Relaxed point defects in KRbNb2O6 (P4mm)

Each is one defect in a periodic cell, named by the atoms that it adds and removes. Nearby atoms may have rearranged, and its site needn't be the most stable one. Unless it was free, the lattice is the bulk crystal's, which may come from another functional.

O in place of one Rb atom (K8Nb16O49Rb7, charge -3), loosely relaxed in r2SCAN:
80
Lattice="-11.28 0 0 0 -11.28 0 -5.64 -5.64 8.4016" pbc="T T T"
Rb -2.723 -8.465 0.024
O -9.984 -10.105 1.744
O -9.992 -6.797 1.73
O -7.047 -9.893 1.91
O -7.043 -7.027 1.92
O -4.275 -9.872 1.98
O -4.271 -7.052 1.974
O -4.289 -4.253 1.952
O -9.895 -4.208 1.996
O -7.112 -4.25 1.957
O -1.432 -4.224 1.951
O -9.899 -1.428 1.976
O -7.107 -1.396 1.954
O -4.295 -1.397 1.954
O -1.434 -1.418 1.959
O -12.665 -9.912 2.085
O -12.66 -7.012 2.084
Nb -5.575 -2.824 2.094
Nb -8.43 -11.258 2.194
Nb -2.701 -11.206 2.159
Nb -5.655 -8.476 2.193
Nb -8.416 -5.686 2.206
Nb -2.711 -5.735 2.166
Nb -11.24 -2.835 2.156
Nb -10.582 -8.454 2.59
O -9.068 -8.44 3.494
O -8.494 -11.28 4.048
O -2.833 -11.285 4.043
O -5.682 -8.457 4.043
O -2.831 -5.628 4.048
O -11.304 -2.814 4.035
O -5.672 -2.82 3.988
K -5.634 -11.288 4.142
O -8.493 -5.629 4.061
K -5.634 -5.646 4.146
Rb -8.458 -2.822 4.144
Rb -2.829 -2.821 4.123
K -11.283 -11.294 4.203
Rb -2.836 -8.464 4.154
K -11.286 -5.626 4.212
O -11.496 -8.447 4.293
O -7.081 -12.654 6.119
O -4.276 -12.65 6.1
O -4.289 -9.871 6.149
O -4.292 -7.022 6.14
O -7.089 -4.235 6.118
O -4.26 -4.236 6.112
O -12.702 -12.679 6.168
O -9.915 -12.664 6.152
O -12.737 -9.873 6.22
O -9.927 -9.898 6.229
O -7.084 -9.861 6.155
O -12.722 -7.015 6.236
O -9.935 -6.994 6.223
O -7.063 -7.03 6.17
O -12.707 -4.213 6.159
O -9.902 -4.226 6.169
Nb -5.624 -14.122 6.288
Nb -14.077 -11.305 6.342
Nb -8.441 -11.279 6.328
Nb -11.242 -8.48 6.318
Nb -5.648 -8.494 6.322
Nb -14.094 -5.668 6.342
Nb -8.427 -5.697 6.325
Nb -11.241 -14.13 6.366
O -5.63 -14.091 8.099
O -11.279 -14.095 8.229
O -14.124 -11.28 8.197
O -8.456 -11.299 8.21
O -5.666 -8.459 8.197
O -14.124 -5.637 8.199
O -8.455 -5.62 8.212
Rb -14.116 -14.106 8.337
K -5.679 -11.295 8.327
O -11.312 -8.46 8.253
K -5.673 -5.641 8.335
K -11.272 -11.283 8.394
Rb -14.118 -8.469 8.364
Rb -8.467 -8.468 8.371
K -11.272 -5.656 8.39

O in place of one Rb atom (K8Nb16O49Rb7, charge -2, atomic moments summing to 0.8 μB), loosely relaxed in r2SCAN:
80
Lattice="-11.28 0 0 0 -11.28 0 -5.64 -5.64 8.4016" pbc="T T T"
O -9.925 -9.989 1.72
O -9.93 -6.925 1.739
O -7.045 -9.878 1.924
O -7.042 -7.035 1.939
O -4.255 -9.868 1.98
O -4.256 -7.043 1.972
O -4.256 -4.251 1.961
O -9.896 -4.231 1.982
O -7.078 -4.25 1.965
O -1.422 -4.232 1.951
O -9.9 -1.406 1.963
O -7.074 -1.39 1.962
O -4.259 -1.388 1.961
O -1.421 -1.402 1.96
O -12.632 -9.877 2.065
O -12.639 -7.043 2.058
Nb -5.569 -2.823 2.117
Nb -8.43 -11.266 2.172
Nb -2.717 -11.222 2.16
Nb -5.656 -8.479 2.194
Nb -8.416 -5.679 2.183
Nb -2.73 -5.721 2.167
Nb -11.24 -2.839 2.154
Nb -10.949 -8.463 2.36
O -9.538 -8.512 3.688
O -8.489 -11.264 4.02
O -2.818 -11.276 4.028
O -5.681 -8.456 4.042
O -8.486 -5.652 4.034
O -2.819 -5.635 4.035
O -11.29 -2.812 4.022
O -5.646 -2.817 3.994
Rb -8.445 -2.822 4.141
Rb -2.816 -2.821 4.141
K -11.25 -11.264 4.201
K -5.637 -11.288 4.158
Rb -2.872 -8.463 4.172
O -11.552 -8.422 4.231
K -11.257 -5.653 4.205
K -5.635 -5.643 4.163
O -9.899 -12.667 6.141
O -7.065 -12.659 6.131
O -4.266 -12.656 6.13
O -4.283 -7.019 6.149
O -12.695 -4.22 6.149
O -7.072 -4.228 6.127
O -4.254 -4.231 6.146
O -12.689 -12.671 6.159
O -12.729 -9.866 6.205
O -9.929 -9.905 6.233
O -7.079 -9.859 6.152
O -4.282 -9.876 6.159
O -12.714 -7.024 6.229
O -9.929 -6.993 6.223
O -7.056 -7.027 6.171
O -9.889 -4.226 6.157
Nb -5.614 -14.121 6.336
Nb -8.43 -11.278 6.332
Nb -11.224 -8.481 6.329
Nb -5.644 -8.491 6.33
Nb -8.424 -5.695 6.331
Nb -11.234 -14.127 6.357
Nb -14.064 -11.298 6.355
Nb -14.072 -5.672 6.353
O -11.269 -14.093 8.219
O -5.645 -14.092 8.17
O -14.099 -11.272 8.211
O -8.443 -11.297 8.21
O -11.298 -8.458 8.238
O -5.66 -8.459 8.205
O -14.098 -5.644 8.211
O -8.441 -5.616 8.214
Rb -14.082 -14.104 8.322
K -5.65 -11.287 8.344
K -5.648 -5.654 8.34
Rb -8.405 -14.105 8.398
K -11.26 -11.284 8.389
Rb -14.101 -8.468 8.363
Rb -8.461 -8.466 8.365
K -11.259 -5.651 8.387

O in place of one K atom (K7Nb16O49Rb8, charge +1), loosely relaxed in r2SCAN:
80
Lattice="-11.28 0 0 0 -11.28 0 -5.64 -5.64 8.4016" pbc="T T T"
O -10.749 -11.281 1.157
O -10.046 -12.433 1.766
O -10.055 -10.138 1.781
O -7.099 -9.812 1.943
O -9.872 -7.105 1.928
O -7.045 -7.028 1.942
O -4.245 -7.023 1.923
O -1.415 -7.013 1.95
O -1.411 -4.267 1.948
O -9.865 -4.161 1.939
O -7.037 -4.241 1.931
O -4.231 -4.241 1.931
O -4.301 -1.386 1.939
O -4.304 -9.883 1.951
O -1.475 -9.826 1.974
O -7.085 -1.455 1.954
O -1.47 -1.447 1.987
Nb -8.235 -11.288 2.113
Nb -2.767 -11.308 2.126
Nb -5.57 -8.452 2.147
Nb -11.379 -8.384 2.103
Nb -8.412 -5.664 2.125
Nb -11.36 -2.927 2.101
Nb -2.874 -5.646 2.153
Nb -5.586 -2.857 2.152
O -8.453 -11.273 3.952
O -2.841 -11.276 3.991
O -11.266 -8.475 3.955
O -5.642 -8.436 3.993
O -8.475 -5.636 3.974
O -2.852 -5.638 3.99
O -11.268 -2.795 3.955
O -5.641 -2.836 3.997
K -11.28 -11.285 4.18
K -5.591 -11.286 4.224
Rb -8.467 -8.456 4.157
Rb -2.825 -8.472 4.182
K -11.265 -5.645 4.202
K -5.651 -5.648 4.221
Rb -8.467 -2.83 4.152
Rb -2.823 -2.819 4.179
O -9.895 -12.658 6.136
O -12.701 -9.862 6.145
O -9.893 -9.87 6.145
O -7.055 -9.859 6.148
O -12.689 -7.02 6.138
O -7.064 -7.045 6.131
O -12.693 -4.224 6.133
O -7.074 -4.208 6.12
O -12.693 -12.662 6.151
O -7.047 -12.671 6.153
O -4.268 -12.672 6.164
O -4.266 -9.858 6.172
O -9.893 -7.017 6.151
O -4.24 -7.029 6.162
O -9.889 -4.23 6.161
O -4.23 -4.223 6.165
Nb -11.254 -14.13 6.346
Nb -14.09 -11.309 6.344
Nb -11.252 -8.486 6.347
Nb -5.617 -14.175 6.396
Nb -8.418 -11.309 6.359
Nb -5.619 -8.448 6.399
Nb -14.087 -5.67 6.403
Nb -8.404 -5.668 6.39
O -11.294 -14.093 8.21
O -5.665 -14.079 8.246
O -14.112 -11.277 8.211
O -8.459 -11.28 8.222
O -11.291 -8.458 8.208
O -8.484 -5.639 8.237
Rb -14.107 -14.103 8.322
Rb -8.467 -14.121 8.324
K -11.284 -11.289 8.318
K -5.618 -11.293 8.326
Rb -14.103 -8.472 8.326
Rb -8.465 -8.458 8.328
O -5.667 -8.479 8.252
K -11.225 -5.652 8.318
O -13.982 -5.638 8.254

O in place of one K atom (K7Nb16O49Rb8, charge -1), loosely relaxed in r2SCAN:
80
Lattice="-11.28 0 0 0 -11.28 0 -5.64 -5.64 8.4016" pbc="T T T"
O -9.915 -7.013 1.943
O -9.885 -9.854 1.993
O -4.269 -9.861 1.982
O -7.064 -9.845 1.966
O -1.439 -9.85 1.974
O -7.06 -7.016 1.992
O -4.279 -7.018 1.972
O -1.426 -7.022 1.966
O -9.917 -4.224 1.99
O -7.072 -4.201 1.956
O -4.272 -4.226 1.978
O -1.434 -4.216 2.009
O -9.897 -1.385 2.044
O -7.057 -1.367 1.973
O -4.27 -1.37 1.951
Nb -2.752 -11.318 2.131
Nb -11.256 -8.507 2.132
O -1.431 -1.429 2.055
Nb -8.455 -11.297 2.158
Nb -5.606 -8.481 2.153
Nb -8.45 -5.655 2.154
Nb -2.776 -5.649 2.176
Nb -11.237 -2.822 2.229
Nb -5.616 -2.829 2.165
O -2.83 -11.269 4.006
O -8.45 -11.249 4.033
O -11.293 -8.443 4.007
O -8.528 -5.58 3.995
O -2.824 -5.62 4.03
O -5.648 -2.793 4.026
Rb -8.494 -8.455 4.129
O -5.648 -8.451 4.067
Rb -2.794 -8.465 4.141
K -5.624 -5.594 4.138
O -11.279 -2.823 4.096
Rb -8.449 -14.08 4.182
K -11.28 -11.271 4.201
K -5.627 -11.285 4.179
K -11.28 -5.648 4.2
Rb -2.826 -2.811 4.188
O -7.109 -6.932 5.846
O -4.187 -7.04 6.05
O -7.084 -4.156 6.144
O -4.258 -12.657 6.171
O -12.681 -12.644 6.188
O -9.885 -12.638 6.178
O -7.027 -12.614 6.186
O -12.69 -9.846 6.159
O -9.882 -9.844 6.168
O -7.051 -9.775 6.205
O -4.246 -9.847 6.161
Nb -5.66 -8.397 6.227
O -12.68 -6.996 6.181
O -9.901 -6.999 6.167
O -12.701 -4.208 6.19
O -9.895 -4.203 6.201
O -4.24 -4.207 6.16
Nb -5.624 -14.155 6.402
Nb -11.291 -14.127 6.383
Nb -14.123 -11.269 6.356
Nb -8.452 -11.309 6.366
Nb -11.263 -8.463 6.358
Nb -14.122 -5.671 6.399
Nb -8.413 -5.658 6.373
O -6.091 -7.416 7.882
O -14.122 -11.252 8.224
O -8.469 -11.262 8.23
O -11.287 -8.442 8.223
O -8.459 -5.66 8.234
O -11.294 -14.074 8.265
O -5.653 -14.06 8.251
O -14.106 -5.638 8.251
Rb -14.111 -14.099 8.371
Rb -8.458 -14.111 8.371
K -11.289 -11.274 8.385
K -5.648 -11.293 8.376
O -16.751 -8.649 8.389
Rb -8.48 -8.48 8.384
Rb -14.081 -8.438 8.366
K -11.274 -5.641 8.385

O in place of one K atom (K7Nb16O49Rb8, charge -3), loosely relaxed in r2SCAN:
80
Lattice="-11.28 0 0 0 -11.28 0 -5.64 -5.64 8.4016" pbc="T T T"
O -11.289 -3.123 0.122
O -7.058 -9.918 1.906
O -4.247 -9.915 1.923
O -9.895 -7.077 1.949
O -7.059 -7.048 1.908
O -4.245 -7.049 1.897
O -9.879 -9.894 1.995
O -1.426 -9.896 1.977
O -1.413 -7.071 1.968
O -7.042 -4.254 1.96
O -4.265 -4.251 1.977
O -9.854 -1.445 2.027
O -7.048 -1.418 1.968
O -4.258 -1.423 1.951
O -1.447 -1.442 2.048
Nb -8.448 -11.285 2.141
Nb -2.844 -11.267 2.134
Nb -11.276 -8.526 2.132
Nb -5.655 -8.426 2.078
O -9.875 -4.281 2.057
O -1.426 -4.279 2.05
Nb -11.296 -2.756 2.124
Nb -2.785 -5.656 2.152
Nb -8.505 -5.639 2.154
Nb -5.638 -2.841 2.174
O -5.652 -8.455 3.881
O -8.435 -11.274 4.016
O -2.876 -11.276 4.011
O -11.294 -8.482 4.005
O -8.468 -5.663 4.009
O -2.841 -5.654 4.013
O -5.655 -2.825 4.034
Rb -8.439 -8.494 4.149
Rb -2.855 -8.492 4.142
K -5.651 -5.67 4.144
O -11.285 -2.842 4.056
K -11.288 -11.285 4.184
K -11.287 -5.646 4.177
Rb -8.464 -2.819 4.172
Rb -2.831 -2.817 4.169
K -5.651 -11.164 4.254
O -7.223 -7.077 5.972
O -4.074 -7.073 5.975
O -12.687 -12.695 6.148
O -12.679 -4.269 6.131
O -9.886 -4.274 6.134
O -7.069 -4.24 6.128
O -4.224 -4.23 6.138
O -9.881 -12.697 6.151
O -7.035 -12.701 6.187
O -4.266 -12.7 6.173
O -12.678 -9.899 6.153
O -9.906 -9.9 6.168
O -9.912 -7.052 6.161
O -12.662 -7.045 6.167
Nb -11.29 -14 6.286
O -7.087 -9.865 6.268
O -4.215 -9.858 6.266
Nb -5.646 -14.185 6.399
Nb -14.239 -11.198 6.374
Nb -8.338 -11.205 6.377
Nb -11.285 -8.496 6.35
Nb -14.058 -5.619 6.382
Nb -8.515 -5.618 6.387
Nb -5.649 -7.682 6.905
O -5.648 -6.243 7.909
O -11.29 -14.121 8.178
O -11.297 -8.475 8.225
O -14.043 -5.654 8.237
O -8.545 -5.659 8.245
Rb -14.113 -14.106 8.336
Rb -8.466 -14.107 8.338
O -5.656 -14.099 8.251
O -14.115 -11.283 8.253
O -8.474 -11.28 8.26
K -11.294 -11.282 8.35
K -5.65 -11.307 8.376
Rb -14.099 -8.468 8.389
Rb -8.48 -8.472 8.387
K -11.291 -5.64 8.362

O in place of one K atom (K7Nb16O49Rb8, charge -2, atomic moments summing to 0.8 μB), loosely relaxed in r2SCAN:
80
Lattice="-11.28 0 0 0 -11.28 0 -5.64 -5.64 8.4016" pbc="T T T"
O -11.276 -3.183 0.034
O -7.058 -9.887 1.928
O -4.256 -9.887 1.947
O -4.258 -7.033 1.934
O -4.265 -1.396 1.946
O -9.886 -9.884 1.99
O -1.429 -9.88 1.971
O -9.896 -7.057 1.952
O -1.419 -7.054 1.969
O -7.057 -7.036 1.951
O -9.885 -4.265 2.046
O -1.428 -4.26 2.033
O -7.053 -4.233 1.956
O -4.262 -4.234 1.972
O -9.86 -1.429 2.036
O -7.051 -1.395 1.965
Nb -8.449 -11.279 2.148
Nb -2.819 -11.269 2.142
Nb -11.27 -8.513 2.139
Nb -5.641 -8.436 2.145
Nb -11.28 -2.768 2.135
O -1.452 -1.433 2.059
Nb -8.488 -5.63 2.167
Nb -2.784 -5.643 2.165
Nb -5.63 -2.83 2.167
O -8.438 -11.257 4.023
O -2.87 -11.259 4.016
O -11.295 -8.468 4.009
O -5.653 -8.453 3.979
O -8.48 -5.635 4.02
O -2.831 -5.632 4.023
O -11.288 -2.826 4.039
O -5.654 -2.804 4.028
Rb -8.467 -8.473 4.137
Rb -2.824 -8.474 4.135
K -5.647 -5.629 4.15
K -11.285 -11.28 4.189
K -5.644 -11.222 4.213
K -11.285 -5.633 4.184
Rb -8.465 -2.806 4.178
Rb -2.827 -2.806 4.176
O -7.143 -7.047 5.948
O -4.163 -7.053 5.963
O -7.06 -4.225 6.137
O -4.238 -4.221 6.147
O -12.694 -12.675 6.166
O -9.878 -12.673 6.165
O -7.036 -12.666 6.186
O -4.264 -12.671 6.172
O -12.687 -9.888 6.155
O -9.894 -9.883 6.168
O -7.048 -9.82 6.24
O -4.249 -9.823 6.24
O -12.683 -7.045 6.173
O -9.899 -7.047 6.163
O -12.689 -4.256 6.155
O -9.885 -4.255 6.158
Nb -11.289 -14.008 6.325
Nb -5.642 -14.166 6.394
Nb -14.211 -11.203 6.369
Nb -8.361 -11.21 6.371
Nb -11.282 -8.481 6.36
Nb -14.079 -5.624 6.376
Nb -8.493 -5.616 6.379
Nb -5.657 -8.133 6.578
O -5.685 -6.796 7.972
O -11.292 -14.087 8.199
O -5.655 -14.091 8.245
O -14.125 -11.264 8.234
O -8.464 -11.258 8.238
O -11.295 -8.46 8.226
O -14.084 -5.644 8.227
O -8.51 -5.644 8.231
Rb -14.106 -14.099 8.349
Rb -8.47 -14.097 8.35
K -5.648 -11.351 8.398
K -11.29 -11.274 8.37
Rb -14.122 -8.436 8.388
Rb -8.449 -8.437 8.387
K -11.29 -5.619 8.368

O in place of one Nb atom (K8Nb15O49Rb8, charge -1), loosely relaxed in r2SCAN:
80
Lattice="-11.28 0 0 0 -11.28 0 -5.64 -5.64 8.4016" pbc="T T T"
K -11.171 -11.301 0.049
Rb -8.442 -8.559 0.028
O -4.238 -6.972 1.943
O -1.411 -7.031 1.938
O -1.474 -4.251 1.941
O -7.106 -4.108 1.948
O -4.396 -1.322 1.94
O -1.439 -9.887 1.976
O -9.969 -9.824 1.98
O -6.895 -9.773 1.956
O -4.194 -9.83 1.962
O -9.885 -7.014 1.977
O -7.016 -6.944 1.964
O -9.919 -4.269 1.972
O -4.268 -4.216 1.982
O -10.033 -1.484 1.981
O -1.514 -1.435 1.967
O -7.211 -12.455 2.094
Nb -2.818 -11.273 2.163
Nb -11.207 -8.556 2.199
Nb -5.629 -8.458 2.17
Nb -8.484 -5.663 2.161
Nb -2.729 -5.716 2.174
Nb -5.555 -2.919 2.155
Nb -11.267 -2.807 2.176
O -8.112 -11.544 2.422
O -8.274 -11.403 3.703
O -2.844 -11.28 4.033
O -8.464 -5.636 4.031
O -2.814 -5.644 4.036
O -5.657 -2.803 4.021
K -11.205 -11.297 4.111
O -11.289 -8.462 4.093
Rb -8.452 -8.549 4.086
O -5.628 -8.418 4.061
O -11.318 -2.833 4.071
Rb -8.472 -2.833 4.142
K -5.597 -11.268 4.174
Rb -2.817 -8.481 4.158
K -5.641 -5.656 4.178
K -11.258 -5.65 4.176
Rb -2.818 -2.816 4.156
O -9.857 -12.629 6.089
O -7.083 -9.906 6.106
O -12.663 -7.05 6.133
O -4.28 -7.044 6.14
O -12.673 -4.204 6.142
O -4.266 -4.217 6.127
O -12.681 -12.652 6.164
O -7.065 -12.656 6.169
O -4.257 -12.663 6.168
O -12.694 -9.87 6.171
O -9.868 -9.893 6.16
O -4.254 -9.88 6.173
O -9.887 -7.032 6.153
O -7.067 -7.048 6.153
O -9.877 -4.226 6.164
O -7.056 -4.227 6.152
Nb -11.254 -14.131 6.319
Nb -11.273 -8.466 6.338
Nb -5.612 -8.488 6.332
Nb -14.087 -5.658 6.288
Nb -5.619 -14.12 6.366
Nb -14.067 -11.312 6.377
Nb -8.425 -5.675 6.361
Nb -8.447 -11.299 6.48
O -14.09 -5.645 8.071
O -5.65 -14.094 8.223
O -11.253 -14.038 8.185
O -14.108 -11.272 8.239
O -5.689 -8.485 8.196
O -11.306 -8.434 8.236
O -8.467 -5.64 8.223
O -8.48 -11.274 8.3
K -11.348 -16.877 8.387
Rb -8.457 -14.128 8.361
K -16.89 -11.287 8.398
K -11.303 -11.284 8.381
Rb -14.139 -8.377 8.394
Rb -8.469 -8.443 8.354

O in place of one Nb atom (K8Nb15O49Rb8, charge -3), loosely relaxed in r2SCAN:
80
Lattice="-11.28 0 0 0 -11.28 0 -5.64 -5.64 8.4016" pbc="T T T"
K -11.184 -11.287 0.021
Rb -8.449 -8.554 0.017
K -5.767 -11.249 0.074
Rb -8.48 -2.691 0.061
O -10.191 -1.482 1.844
O -6.949 -9.668 1.905
O -1.431 -7.01 1.913
O -4.247 -6.948 1.863
O -1.516 -4.241 1.861
O -4.324 -1.367 1.948
O -4.207 -9.85 1.972
O -1.446 -9.892 1.966
O -9.995 -9.805 1.961
O -9.879 -7.012 1.965
O -7.005 -6.912 1.967
O -9.929 -4.284 1.972
O -4.313 -4.198 1.977
O -7.119 -4.113 1.975
O -1.547 -1.45 1.977
Nb -2.786 -5.697 2.122
Nb -2.806 -11.305 2.17
Nb -11.232 -8.536 2.17
Nb -5.626 -8.499 2.17
Nb -8.458 -5.671 2.164
Nb -11.28 -2.862 2.165
Nb -5.624 -2.846 2.218
O -6.914 -12.42 2.276
O -8.211 -11.921 2.761
K -11.107 -11.318 4.039
O -2.824 -11.284 4.048
O -8.465 -5.65 4.04
O -2.838 -5.637 4
O -8.164 -11.342 4.111
Rb -8.44 -8.592 4.053
O -11.293 -8.456 4.073
Rb -2.813 -8.47 4.132
O -5.627 -8.421 4.079
O -5.632 -2.854 4.087
O -11.317 -2.844 4.075
K -5.569 -11.244 4.193
K -11.273 -5.667 4.153
K -5.639 -5.663 4.167
Rb -8.48 -2.852 4.166
Rb -2.818 -2.829 4.15
O -9.891 -12.667 6.112
O -9.888 -9.886 6.138
O -7.055 -9.879 6.149
O -12.669 -7.053 6.107
O -9.885 -7.04 6.137
O -4.272 -7.039 6.132
O -12.681 -4.216 6.119
O -4.256 -4.23 6.134
O -12.688 -12.661 6.172
O -7.025 -12.709 6.234
O -4.243 -12.671 6.182
O -12.694 -9.875 6.157
O -4.232 -9.876 6.177
O -7.067 -7.045 6.16
O -9.884 -4.248 6.169
O -7.052 -4.248 6.172
Nb -11.258 -14.138 6.316
Nb -8.429 -11.319 6.305
Nb -11.271 -8.472 6.325
Nb -5.613 -8.493 6.323
Nb -14.084 -5.665 6.273
Nb -5.615 -14.128 6.371
Nb -14.058 -11.304 6.373
Nb -8.436 -5.685 6.363
O -14.086 -5.642 8.057
O -11.265 -14.062 8.178
O -5.635 -14.116 8.236
O -14.095 -11.258 8.24
O -8.483 -11.287 8.166
O -5.687 -8.5 8.18
O -11.324 -8.421 8.208
O -8.481 -5.653 8.226
Rb -8.495 -8.478 8.341
Rb -8.46 -14.115 8.358
K -11.271 -11.266 8.367
K -5.642 -11.295 8.382

O in place of one Nb atom (K8Nb15O49Rb8, charge -5), loosely relaxed in r2SCAN:
80
Lattice="-11.28 0 0 0 -11.28 0 -5.64 -5.64 8.4016" pbc="T T T"
K -11.157 -11.279 0.032
K -5.758 -11.278 0.026
Rb -8.466 -8.561 0.003
Rb -8.466 -2.721 0.005
O -6.898 -9.738 1.828
O -6.883 -1.522 1.819
O -10.038 -9.763 1.864
O -4.231 -7.014 1.909
O -1.416 -7.024 1.909
O -4.223 -4.256 1.906
O -1.422 -4.249 1.916
O -10.048 -1.504 1.861
O -4.195 -9.875 1.977
O -1.449 -9.873 1.965
O -9.886 -7.002 1.961
O -7.039 -6.998 1.98
O -9.885 -4.272 1.976
O -7.043 -4.273 1.961
O -4.194 -1.396 1.961
O -1.448 -1.4 1.982
Nb -2.819 -5.64 2.068
Nb -5.659 -2.789 2.149
Nb -2.801 -11.295 2.182
Nb -11.255 -8.486 2.173
Nb -5.64 -8.509 2.158
Nb -8.442 -5.655 2.17
Nb -11.237 -2.811 2.165
O -8.302 -11.328 3.15
Rb -8.455 -13.959 4.048
K -11.1 -11.287 4.029
Rb -8.453 -8.615 4.039
O -8.468 -5.636 4.045
O -2.819 -5.641 3.994
K -5.792 -11.284 4.055
O -2.821 -11.274 4.059
O -11.273 -8.472 4.087
O -5.656 -8.475 4.08
Rb -2.82 -8.449 4.116
K -11.294 -5.641 4.124
K -5.622 -5.641 4.117
O -11.276 -2.799 4.085
O -5.653 -2.796 4.07
Rb -2.821 -2.834 4.113
O -8.492 -11.275 4.507
O -4.235 -12.666 6.14
O -12.689 -9.884 6.143
O -12.669 -7.047 6.109
O -9.87 -7.037 6.121
O -7.054 -7.036 6.135
O -4.264 -7.049 6.09
O -12.672 -4.228 6.095
O -9.874 -4.245 6.141
O -7.058 -4.24 6.116
O -4.261 -4.225 6.094
O -12.693 -12.674 6.161
O -4.231 -9.883 6.159
Nb -14.115 -5.638 6.227
Nb -11.268 -14.122 6.324
Nb -5.651 -14.088 6.315
O -9.914 -12.699 6.28
O -7.023 -12.696 6.262
Nb -14.083 -11.295 6.348
O -9.91 -9.858 6.291
O -7.022 -9.861 6.266
Nb -11.284 -8.453 6.326
Nb -5.632 -8.485 6.321
Nb -8.442 -5.655 6.331
Nb -8.487 -11.274 6.378
O -14.109 -5.637 8.016
O -11.288 -14.106 8.194
O -5.638 -14.11 8.182
O -14.105 -11.275 8.22
O -11.282 -8.45 8.195
O -5.643 -8.444 8.192
O -8.46 -5.636 8.201
O -8.452 -11.28 8.311
Rb -8.456 -14.106 8.362
K -11.274 -11.285 8.394
K -5.649 -11.283 8.391
Rb -8.455 -8.455 8.365

O in place of one Nb atom (K8Nb15O49Rb8, charge -2, atomic moments summing to 0.9 μB), loosely relaxed in r2SCAN:
80
Lattice="-11.28 0 0 0 -11.28 0 -5.64 -5.64 8.4016" pbc="T T T"
K -11.175 -11.3 0.045
K -5.732 -11.24 0.034
Rb -8.441 -8.543 0.019
Rb -8.491 -2.724 0.029
O -6.906 -9.675 1.89
O -1.414 -7.019 1.936
O -4.236 -6.929 1.886
O -1.507 -4.242 1.889
O -10.115 -1.494 1.917
O -4.371 -1.337 1.949
O -1.437 -9.893 1.975
O -9.982 -9.808 1.969
O -4.188 -9.828 1.974
O -9.876 -7.015 1.974
O -7.006 -6.914 1.975
O -9.931 -4.281 1.975
O -4.285 -4.198 1.988
O -7.105 -4.117 1.956
O -1.536 -1.439 1.977
O -7.127 -12.495 2.162
Nb -2.809 -11.29 2.169
Nb -11.218 -8.544 2.185
Nb -5.609 -8.472 2.173
Nb -8.464 -5.667 2.167
Nb -2.742 -5.715 2.165
Nb -5.574 -2.897 2.175
Nb -11.271 -2.843 2.175
O -8.131 -11.603 2.521
O -8.259 -11.407 3.85
O -2.837 -11.283 4.043
O -8.462 -5.641 4.04
O -2.823 -5.636 4.036
O -5.645 -2.821 4.043
K -11.163 -11.306 4.08
Rb -8.438 -8.572 4.074
O -11.282 -8.463 4.086
O -5.629 -8.421 4.079
O -11.317 -2.839 4.08
Rb -8.476 -2.831 4.128
K -5.603 -11.264 4.161
Rb -2.809 -8.473 4.151
K -11.261 -5.659 4.17
K -5.639 -5.658 4.179
Rb -2.814 -2.823 4.161
O -9.864 -12.636 6.09
O -7.079 -9.901 6.106
O -12.666 -7.048 6.128
O -9.886 -7.034 6.147
O -4.275 -7.042 6.148
O -12.675 -4.208 6.146
O -4.265 -4.218 6.133
O -12.685 -12.651 6.165
O -7.056 -12.669 6.179
O -4.255 -12.664 6.168
O -12.694 -9.868 6.168
O -9.875 -9.888 6.151
O -4.249 -9.882 6.169
O -7.07 -7.043 6.156
O -9.876 -4.23 6.163
O -7.058 -4.229 6.155
Nb -11.254 -14.129 6.311
Nb -11.272 -8.467 6.333
Nb -5.614 -8.489 6.316
Nb -14.083 -5.659 6.291
Nb -5.619 -14.123 6.36
Nb -14.067 -11.305 6.369
Nb -8.439 -11.305 6.431
Nb -8.432 -5.674 6.358
O -14.09 -5.64 8.075
O -5.646 -14.097 8.219
O -11.246 -14.032 8.17
O -14.104 -11.267 8.235
O -5.694 -8.499 8.177
O -11.311 -8.428 8.226
O -8.473 -5.642 8.223
O -8.481 -11.269 8.253
Rb -8.451 -14.121 8.367
K -16.9 -11.29 8.396
K -11.294 -11.273 8.378
Rb -8.479 -8.451 8.352
